Relaxed surfaces of Y6Al2CH (Fm-3m)

Miller indices refer to the conventional cell with roughly a = 9.7 Å. A slab's termination, or an adsorbate's site, needn't be the most stable one. Unless it was free, the lattice is the bulk crystal's, which may come from another functional.

A (111) slab (8 Al, 4 C, 4 H and 24 Y atoms), relaxed in r2SCAN:
40
Lattice="6.8199 0 0 0 11.8123 0 0 0 26.4368" pbc="T T F"
H 0 3.94 7.95
Y 1.662 10.839 8.937
Y 5.158 10.839 8.937
Y 0 1.955 8.975
Y 1.713 4.946 8.984
Y 5.107 4.946 8.984
Y 3.41 7.837 8.961
Al 3.41 1.962 9.278
Al 0 7.881 9.286
C 3.41 5.929 10.429
C 0 11.791 10.415
Y 1.667 0.951 11.763
Y 5.152 0.951 11.763
Al 0 3.938 11.778
Y 3.41 3.984 11.761
Y 1.745 6.877 11.784
Y 5.075 6.877 11.784
Al 3.41 9.842 11.78
Y 0 9.885 11.776
H 3.41 1.966 13.21
H 0 7.878 13.227
Al 0 0.002 14.657
Y 1.665 2.967 14.653
Y 5.154 2.967 14.653
Y 0 5.859 14.675
Al 3.41 5.906 14.658
Y 1.743 8.893 14.674
Y 5.077 8.893 14.674
Y 3.41 11.771 14.661
C 0 3.915 16.008
C 3.41 9.865 16.022
Al 3.41 1.963 17.151
Al 0 7.882 17.158
Y 0 2.007 17.476
Y 1.697 4.898 17.453
Y 5.123 4.898 17.453
Y 3.41 7.889 17.462
Y 1.748 10.817 17.5
Y 5.072 10.817 17.5
H 3.41 5.904 18.487

A (111) slab (4 Al, 2 C, 2 H and 12 Y atoms), relaxed in r2SCAN with the first 10 atoms held:
20
Lattice="6.8199 0 0 -3.4099 5.9062 0 0 0 25.0447" pbc="T T F"
C 0 0 10.434
Y 1.671 0.964 11.798
Y 5.149 0.964 11.798
Al 0 3.937 11.826
Y 3.41 3.977 11.798
H 3.41 1.969 13.218
Al 0 0 14.61
Y -1.671 2.973 14.639
Y 1.671 2.973 14.639
Y 0 5.866 14.639
H 0 3.937 7.963
Y 0 1.95 9
Y -1.721 4.931 9
Y 1.721 4.931 9
Al 3.41 1.969 9.312
C 0 3.937 15.995
Al 3.41 1.969 17.142
Y 0 2.004 17.459
Y -1.674 4.904 17.459
Y 1.674 4.904 17.459

A (110) slab (6 Al, 3 C, 3 H and 18 Y atoms), relaxed in r2SCAN:
30
Lattice="6.8199 0 0 0 9.6447 0 0 0 25.4609" pbc="T T F"
Y 1.687 0 7.7
Y 5.133 0 7.7
Y 0 2.414 9.23
Y 0 7.231 9.23
C 0 0 9.351
Al 3.41 2.205 9.438
Al 3.41 7.44 9.438
H 0 4.822 9.542
Y 1.646 0 11.019
Y 5.174 0 11.019
Y 1.731 4.822 11.029
Y 5.089 4.822 11.029
H 3.41 0 12.73
Al 0 2.44 12.73
Y 3.41 2.468 12.73
C 3.41 4.822 12.73
Al 0 7.204 12.73
Y 3.41 7.177 12.73
Y 1.646 0 14.442
Y 5.174 0 14.442
Y 1.731 4.822 14.431
Y 5.089 4.822 14.431
H 0 4.822 15.919
Al 3.41 2.205 16.023
Al 3.41 7.44 16.023
C 0 0 16.11
Y 0 2.414 16.231
Y 0 7.231 16.231
Y 1.687 0 17.76
Y 5.133 0 17.76

A (331) slab (10 Al, 5 C, 5 H and 30 Y atoms), relaxed in r2SCAN with the first 21 atoms held:
50
Lattice="6.8199 0 0 3.4099 14.8635 0 0 0 27.4025" pbc="T T F"
C 3.41 5.476 11.489
Al 6.82 3.129 12.042
Y 3.41 3.177 12.031
Y 5.149 10.569 12.075
Y 8.49 10.569 12.075
H 3.41 0.782 12.595
Y 1.739 5.859 13.115
Y 5.08 5.859 13.115
Al 3.41 13.299 13.148
Y 6.82 13.252 13.159
C 6.82 10.952 13.701
Y 6.82 8.653 14.243
Y 1.671 1.181 14.288
Y 5.149 1.181 14.288
Al 3.41 8.605 14.254
H 6.82 6.258 14.808
Y 5.149 11.335 15.327
Y 8.49 11.335 15.327
Al 3.41 3.911 15.361
Y 6.82 3.864 15.372
C 6.82 1.565 15.914
Y 5.096 14.485 7.713
Y 8.544 14.485 7.713
H 6.82 4.547 8.481
Y 6.82 2.327 8.724
Al 3.41 2.186 8.908
C 3.41 14.842 9.32
Y 1.72 5.116 9.794
Y 5.1 5.116 9.794
Y 3.41 12.482 9.757
Al 6.82 12.738 9.906
H 3.41 10.228 10.62
Y 3.41 7.818 10.829
Y 1.647 0.374 10.946
Y 5.173 0.374 10.946
Al 6.82 7.683 11.166
Al 6.82 14.216 16.247
Y 1.766 6.644 16.449
Y 5.054 6.644 16.449
Y 3.41 14.079 16.563
H 3.41 11.663 16.784
Al 6.82 9.145 17.498
Y 1.674 1.91 17.619
Y 5.146 1.91 17.619
Y 3.41 9.393 17.633
C 3.41 7.028 18.066
Al 6.82 4.836 18.503
Y 3.41 4.715 18.762
Y 1.715 7.399 19.68
Y 5.105 7.399 19.68

A (221) slab (14 Al, 7 C, 7 H and 42 Y atoms), relaxed in r2SCAN with the first 26 atoms held:
70
Lattice="6.8199 0 0 0 20.4596 0 0 0 28.1272" pbc="T T F"
H 3.41 1.137 12.44
Y 1.739 6.24 12.407
Y 5.08 6.24 12.407
C 0 11.366 12.44
Y 1.739 16.493 12.472
Y 5.08 16.493 12.472
Y 0 9.139 13.227
Al 3.41 9.093 13.244
Al 0 19.323 13.244
Y 3.41 19.277 13.26
H 0 6.82 14.047
Y 1.671 11.923 14.015
Y 5.149 11.923 14.015
C 3.41 17.05 14.047
Y 1.671 1.716 14.08
Y 5.149 1.716 14.08
Y 3.41 14.822 14.835
Y 0 4.501 14.867
Al 3.41 4.547 14.851
Al 0 14.776 14.851
Y 1.739 17.606 15.622
Y 5.08 17.606 15.622
C 0 2.273 15.655
Y 1.739 7.4 15.687
Y 5.08 7.4 15.687
H 3.41 12.503 15.655
Y 1.695 19.939 7.721
Y 5.125 19.939 7.721
Y 0 2.255 8.335
Al 3.41 2.157 8.597
Y 1.727 5.176 9.164
Y 5.093 5.176 9.164
C 0 0.027 9.282
Y 3.41 7.953 9.962
Y 0 18.183 9.973
Al 3.41 18.442 10.074
Al 0 7.888 10.265
Y 1.643 0.589 10.846
Y 5.177 0.589 10.846
C 3.41 5.698 10.828
Y 1.667 10.842 10.77
Y 5.153 10.842 10.77
H 0 16.012 11.059
Y 0 13.636 11.545
Al 0 3.434 11.586
Y 3.41 3.486 11.587
Al 3.41 13.539 11.882
Al 3.41 0.107 16.203
Al 0 10.226 16.502
Y 3.41 10.168 16.519
Y 0 0.016 16.559
H 0 18.104 17.032
Y 1.69 2.813 17.302
Y 5.13 2.813 17.302
C 3.41 7.95 17.261
Y 1.646 13.084 17.253
Y 5.174 13.084 17.253
Al 0 5.763 17.814
Al 3.41 15.683 18.02
Y 3.41 5.68 18.111
Y 0 15.952 18.139
H 3.41 3.49 18.566
C 0 13.655 18.827
Y 1.718 8.48 18.919
Y 5.102 8.48 18.919
Al 3.41 11.504 19.485
Y 0 11.374 19.669
H 0 9.192 20.169
Y 1.687 14.181 20.385
Y 5.133 14.181 20.385
